Relaxed crystal structures

Sr4N2HBr (R-3m), relaxed in HSE06:
{"group": "R-3m", "cell": {"a": 3.867, "c": 41.006}, "sites": [["Sr", "6c", 0, 0, 0.109], ["Sr", "6c", 0, 0, 0.3771], ["N", "6c", 0, 0, 0.2569], ["H", "3a", 0, 0, 0], ["Br", "3b", 0, 0, 0.5]]}

Sr2NH (R-3m), relaxed in HSE06:
{"group": "R-3m", "cell": {"a": 3.8, "c": 18.979}, "sites": [["Sr", "6c", 0, 0, 0.2621], ["N", "3a", 0, 0, 0], ["H", "3b", 0, 0, 0.5]]}

Sr2La2N3H (R-3m), relaxed in HSE06:
{"group": "R-3m", "cell": {"a": 3.761, "c": 37.323}, "sites": [["La", "6c", 0, 0, 0.1259], ["Sr", "6c", 0, 0, 0.382], ["N", "6c", 0, 0, 0.2479], ["H", "3a", 0, 0, 0], ["N", "3b", 0, 0, 0.5]]}

Sr3BC2H (P4/mmm), relaxed in HSE06:
{"group": "P4/mmm", "cell": {"a": 3.944, "c": 8.315}, "sites": [["B", "1a", 0, 0, 0], ["C", "2g", 0, 0, 0.1773], ["Sr", "2h", 0.5, 0.5, 0.1905], ["Sr", "1b", 0, 0, 0.5], ["H", "1d", 0.5, 0.5, 0.5]]}

Sr3ThN3H (Pm-3m), relaxed in HSE06:
{"group": "Pm-3m", "cell": {"a": 5.227}, "sites": [["Th", "1a", 0, 0, 0], ["N", "3d", 0.5, 0, 0], ["Sr", "3c", 0, 0.5, 0.5], ["H", "1b", 0.5, 0.5, 0.5]]}

Sr2Y2P3H (R-3m), relaxed in HSE06:
{"group": "R-3m", "cell": {"a": 4.135, "c": 39.436}, "sites": [["Y", "6c", 0, 0, 0.126], ["Sr", "6c", 0, 0, 0.3772], ["P", "6c", 0, 0, 0.248], ["H", "3a", 0, 0, 0], ["P", "3b", 0, 0, 0.5]]}

Sr2La2P3H (R-3m), relaxed in HSE06:
{"group": "R-3m", "cell": {"a": 4.313, "c": 40.35}, "sites": [["La", "6c", 0, 0, 0.1236], ["Sr", "6c", 0, 0, 0.3747], ["P", "6c", 0, 0, 0.2527], ["H", "3a", 0, 0, 0], ["P", "3b", 0, 0, 0.5]]}

Sr2La2P3H (P4/mmm), relaxed in HSE06:
{"group": "P4/mmm", "cell": {"a": 5.988, "c": 6.084}, "sites": [["La", "1a", 0, 0, 0], ["La", "1c", 0.5, 0.5, 0], ["Sr", "2e", 0, 0.5, 0.5], ["P", "2f", 0, 0.5, 0], ["P", "1b", 0, 0, 0.5], ["H", "1d", 0.5, 0.5, 0.5]]}

Sr2LaP2H (P-3m1), relaxed in HSE06:
{"group": "P-3m1", "cell": {"a": 4.332, "c": 9.94}, "sites": [["La", "1a", 0, 0, 0], ["P", "2d", "1/3", "2/3", 0.1739], ["Sr", "2d", "1/3", "2/3", 0.6674], ["H", "1b", 0, 0, 0.5]]}
